Relaxed structures from a DFT study of these cases:
- the reaction SiMe3(OMe) → C4H11OSi* + H* (by C-H scission, with the H going to the surface's N; SiMe3(OMe) = methoxytrimethylsilane) on bare TiN(100)
- the reaction SiMe3(OMe) → C4H11OSi* + H* (by C-H scission, on the surface's metal atoms; SiMe3(OMe) = methoxytrimethylsilane) on bare TiN(100)
- the reaction SiMe3(OMe) → SiMe3* + OMe* (SiMe3(OMe) = methoxytrimethylsilane) on bare TiN(100)
- methoxytrimethylsilane adsorbed on bare TiN(100)

They can include metastable forms and reference structures, such as a clean host or a free molecule. Learned potentials proposed many of the starting structures, and made any amorphous part.

A slab (C4H12N52OSiTi52), relaxed in r2SCAN+rVV10 with the first 52 atoms held:
122
Lattice="10.77 0 0 0 10.77 0 0 0 27.5" pbc="T T F"
N 0 0 6
Ti 2.071 0.414 6
N 4.142 0.828 6
Ti 6.214 1.243 6
N 8.285 1.657 6
Ti 10.356 2.071 6
N 1.657 2.485 6
Ti 3.728 2.9 6
N 5.799 3.314 6
Ti 7.87 3.728 6
N 9.942 4.142 6
Ti 1.243 4.557 6
N 3.314 4.971 6
Ti 5.385 5.385 6
N 7.456 5.799 6
Ti 9.527 6.214 6
N 0.828 6.628 6
Ti 2.9 7.042 6
N 4.971 7.456 6
Ti 7.042 7.87 6
N 9.113 8.285 6
Ti 0.414 8.699 6
N 2.485 9.113 6
Ti 4.557 9.527 6
N 6.628 9.942 6
Ti 8.699 10.356 6
Ti 0 0 8.112
N 2.071 0.414 8.112
Ti 4.142 0.828 8.112
N 6.214 1.243 8.112
Ti 8.285 1.657 8.112
N 10.356 2.071 8.112
Ti 1.657 2.485 8.112
N 3.728 2.9 8.112
Ti 5.799 3.314 8.112
N 7.87 3.728 8.112
Ti 9.942 4.142 8.112
N 1.243 4.557 8.112
Ti 3.314 4.971 8.112
N 5.385 5.385 8.112
Ti 7.456 5.799 8.112
N 9.527 6.214 8.112
Ti 0.828 6.628 8.112
N 2.9 7.042 8.112
Ti 4.971 7.456 8.112
N 7.042 7.87 8.112
Ti 9.113 8.285 8.112
N 0.414 8.699 8.112
Ti 2.485 9.113 8.112
N 4.557 9.527 8.112
Ti 6.628 9.942 8.112
N 8.699 10.356 8.112
N 0 0.002 10.234
Ti 2.068 0.42 10.214
N 4.14 0.831 10.237
Ti 6.208 1.265 10.224
N 8.283 1.659 10.238
Ti 10.352 2.07 10.216
N 1.661 2.488 10.236
Ti 3.752 2.924 10.24
Ti 7.835 3.724 10.231
N 9.941 4.141 10.237
Ti 1.268 4.56 10.236
Ti 5.38 5.361 10.234
N 7.454 5.796 10.24
Ti 9.525 6.212 10.227
N 0.83 6.628 10.233
Ti 2.91 7.023 10.234
N 4.974 7.45 10.241
Ti 7.041 7.863 10.226
N 9.113 8.286 10.235
Ti 0.415 8.701 10.217
N 2.487 9.111 10.236
Ti 4.558 9.523 10.226
N 6.628 9.946 10.235
Ti 8.7 10.358 10.217
N 5.797 3.314 10.264
N 3.319 4.972 10.256
Ti 0 0 12.23
Ti 4.127 0.799 12.228
Ti 8.308 1.658 12.232
Ti 1.647 2.462 12.227
Ti 9.966 4.132 12.226
Ti 7.56 5.816 12.224
Ti 0.803 6.641 12.227
Ti 4.963 7.558 12.227
Ti 9.115 8.304 12.23
Ti 2.47 9.12 12.226
Ti 6.64 9.96 12.226
N 3.715 2.885 12.35
Ti 3.207 4.954 12.324
N 2.064 0.411 12.383
N 6.219 1.225 12.389
N 10.354 2.064 12.388
Ti 5.804 3.189 12.43
N 7.885 3.731 12.366
N 1.227 4.549 12.398
N 9.537 6.219 12.405
N 2.898 7.056 12.372
N 7.047 7.875 12.39
N 0.414 8.704 12.39
N 4.552 9.535 12.405
N 8.704 10.357 12.387
N 5.398 5.436 12.467
H 5.4 5.25 13.477
O 3.325 4.946 14.591
H 2.875 1.699 14.735
C 5.723 3.366 14.672
H 2.132 6.608 14.73
H 6.028 2.353 14.968
H 6.517 4.036 15.032
H 1.316 5.069 15.122
C 2.243 5.64 15.223
Si 4.145 3.728 15.5
C 2.976 2.275 15.659
H 1.974 2.599 15.959
H 2.458 5.81 16.278
H 3.334 1.588 16.432
C 4.362 4.455 17.219
H 4.815 5.45 17.18
H 5.054 3.811 17.769
H 3.444 4.521 17.808

A slab (C4H12N52OSiTi52), relaxed in r2SCAN+rVV10 with the first 52 atoms held:
122
Lattice="10.77 0 0 0 10.77 0 0 0 27.5" pbc="T T F"
N 0 0 6
Ti 2.071 0.414 6
N 4.142 0.828 6
Ti 6.214 1.243 6
N 8.285 1.657 6
Ti 10.356 2.071 6
N 1.657 2.485 6
Ti 3.728 2.9 6
N 5.799 3.314 6
Ti 7.87 3.728 6
N 9.942 4.142 6
Ti 1.243 4.557 6
N 3.314 4.971 6
Ti 5.385 5.385 6
N 7.456 5.799 6
Ti 9.527 6.214 6
N 0.828 6.628 6
Ti 2.9 7.042 6
N 4.971 7.456 6
Ti 7.042 7.87 6
N 9.113 8.285 6
Ti 0.414 8.699 6
N 2.485 9.113 6
Ti 4.557 9.527 6
N 6.628 9.942 6
Ti 8.699 10.356 6
Ti 0 0 8.112
N 2.071 0.414 8.112
Ti 4.142 0.828 8.112
N 6.214 1.243 8.112
Ti 8.285 1.657 8.112
N 10.356 2.071 8.112
Ti 1.657 2.485 8.112
N 3.728 2.9 8.112
Ti 5.799 3.314 8.112
N 7.87 3.728 8.112
Ti 9.942 4.142 8.112
N 1.243 4.557 8.112
Ti 3.314 4.971 8.112
N 5.385 5.385 8.112
Ti 7.456 5.799 8.112
N 9.527 6.214 8.112
Ti 0.828 6.628 8.112
N 2.9 7.042 8.112
Ti 4.971 7.456 8.112
N 7.042 7.87 8.112
Ti 9.113 8.285 8.112
N 0.414 8.699 8.112
Ti 2.485 9.113 8.112
N 4.557 9.527 8.112
Ti 6.628 9.942 8.112
N 8.699 10.356 8.112
N 10.768 0.008 10.248
Ti 2.061 0.445 10.226
N 4.141 0.83 10.242
Ti 6.223 1.248 10.234
Ti 10.366 2.102 10.246
N 1.653 2.485 10.241
Ti 3.697 2.895 10.224
N 5.801 3.314 10.242
Ti 7.908 3.715 10.232
Ti 1.221 4.521 10.234
N 3.309 4.966 10.246
Ti 5.39 5.381 10.228
N 7.461 5.796 10.24
Ti 9.535 6.181 10.224
N 0.829 6.619 10.244
Ti 2.898 7.033 10.228
N 4.971 7.455 10.239
Ti 7.044 7.875 10.227
N 9.116 8.285 10.242
Ti 0.414 8.699 10.227
N 2.483 9.117 10.24
Ti 4.554 9.529 10.229
N 6.628 9.946 10.236
Ti 8.697 10.384 10.232
N 8.29 1.661 10.259
N 9.944 4.14 10.257
Ti 0.006 0 12.242
Ti 4.137 0.83 12.236
Ti 5.796 3.316 12.228
Ti 3.318 4.967 12.241
Ti 7.455 5.804 12.23
Ti 0.827 6.627 12.236
Ti 4.969 7.455 12.234
Ti 9.117 8.29 12.226
Ti 2.485 9.107 12.231
Ti 6.625 9.942 12.23
Ti 8.28 1.658 12.349
N 7.854 3.736 12.342
N 2.076 0.398 12.355
N 6.202 1.243 12.372
N 10.363 2.065 12.355
N 3.741 2.903 12.355
N 1.248 4.566 12.362
N 5.385 5.386 12.387
N 9.524 6.229 12.354
N 2.9 7.04 12.389
N 7.043 7.872 12.391
N 0.415 8.698 12.391
N 4.555 9.526 12.391
N 8.703 10.347 12.371
Ti 1.67 2.477 12.458
Ti 9.932 4.138 12.493
H 1.757 2.418 14.217
O 8.284 1.669 14.561
C 9.839 4.127 14.666
H 7.811 10.449 14.734
H 6.578 4.399 14.807
H 0.08 3.823 14.959
H 9.68 5.164 14.99
H 6.457 0.8 15.06
C 7.529 0.63 15.193
Si 8.604 3.088 15.497
C 6.941 3.923 15.725
H 6.171 3.224 16.064
H 7.761 0.579 16.257
H 7.014 4.709 16.483
H 10.001 1.752 17.056
C 9.18 2.465 17.169
H 9.577 3.32 17.722
H 8.406 2.01 17.789
